Relaxed crystal structures

Fe5Ni2 (C2/m), relaxed in r2SCAN:
{"group": "C2/m", "cell": {"a": 8.957, "b": 2.941, "c": 6.235, "beta": 99.21}, "sites": [["Fe", "2a", 0, 0, 0], ["Fe", "4i", 0.1438, 0, 0.4281], ["Fe", "4i", 0.2858, 0, 0.8582], ["Ni", "4i", 0.4309, 0, 0.2914]]}

Ti3Fe2Be (P4/mmm), relaxed in r2SCAN:
{"group": "P4/mmm", "cell": {"a": 2.944, "c": 8.749}, "sites": [["Ti", "1a", 0, 0, 0], ["Ti", "2g", 0, 0, 0.3341], ["Fe", "2h", 0.5, 0.5, 0.1689], ["Be", "1d", 0.5, 0.5, 0.5]]}
